Relaxed structures: In0.75Ga0.25As0.5625P0.4375/In0.5625Al0.1875Ga0.25P on InP(001)

Each layer is strained to the substrate's lattice, and an alloy is one quasirandom cell.

A superlattice of the two layers (Al4As15Ga11In33P33), relaxed in r2SCAN:
96
Lattice="8.3226 0 0 0 8.3226 0 0 0 34.1061" pbc="T T T"
In 4.187 0.039 0.764
In 8.308 0.063 0.786
In 0.022 4.111 0.813
Ga 4.163 4.111 0.752
P 6.228 0.013 2.235
As 6.125 4.149 2.197
As 2.111 0.124 2.33
As 2.22 4.027 2.267
In 6.15 2.043 3.735
In 2.151 6.223 3.717
In 6.173 6.282 3.697
Ga 2.198 2.086 3.795
As 0.09 2.077 5.063
As 8.314 6.253 5.154
P 4.093 2.064 5.274
As 4.17 6.258 5.366
Ga 4.184 4.09 6.608
In 8.28 4.134 6.628
In 0.018 0.035 6.678
Ga 4.146 0.072 6.66
P 2.204 0.035 8.033
P 6.122 0.04 8.005
As 2.178 4.139 8.013
P 6.123 4.123 7.986
In 6.162 6.233 9.431
In 6.181 2.092 9.521
In 2.147 6.284 9.485
In 2.135 2.053 9.573
P 8.307 2.051 10.925
As 8.31 6.276 10.941
P 4.174 2.159 11.086
As 4.163 6.161 11.115
In 0.029 4.105 12.404
In 4.193 0.056 12.52
In 8.299 0.064 12.51
Ga 4.152 4.094 12.452
As 6.16 4.141 13.833
As 2.179 4.058 13.928
P 6.237 0.022 13.989
As 2.099 0.108 14.067
In 6.174 2.092 15.442
In 6.205 6.238 15.385
Ga 2.168 2.126 15.465
In 2.118 6.204 15.452
As 0.101 2.104 16.792
P 4.072 2.174 16.906
As 8.296 6.235 16.923
As 4.189 6.151 17.032
In 0.001 0.054 18.398
In 4.15 0.083 18.39
Ga 4.156 4.077 18.355
In 8.312 4.119 18.421
P 2.202 4.142 19.717
P 2.08 0.007 19.847
P 6.107 4.02 19.751
P 6.234 0.132 19.865
In 6.193 6.202 21.121
In 2.121 2.118 21.249
Al 6.2 2.114 21.193
In 2.135 6.195 21.216
P 8.198 2.197 22.508
P 4.289 2.078 22.635
P 8.291 6.129 22.553
P 4.201 6.241 22.695
Al 4.215 0.007 23.905
In 8.251 0.01 23.879
Ga 4.218 4.151 23.897
Ga 8.258 4.155 23.867
P 2.072 4.15 25.025
P 2.182 0.003 25.119
P 6.244 4.161 25.232
P 6.122 8.316 25.332
In 2.116 2.11 26.523
Al 6.212 2.108 26.533
In 2.115 6.205 26.526
Ga 6.211 6.203 26.544
P 8.219 2.068 27.797
P 8.212 6.25 27.827
P 4.271 2.196 27.91
P 4.277 6.128 27.937
In 4.228 0.012 29.267
In 8.249 0.012 29.296
Ga 4.228 4.148 29.284
In 8.266 4.147 29.25
P 2.178 4.166 30.521
P 2.092 8.313 30.635
P 6.154 4.072 30.707
P 6.22 0.087 30.842
In 2.116 2.114 32.027
Al 6.215 2.122 32.087
In 2.116 6.203 32.05
In 6.22 6.196 32.149
P 8.237 2.106 33.356
P 4.254 2.179 33.451
P 0.041 6.232 33.519
P 4.131 6.135 33.596
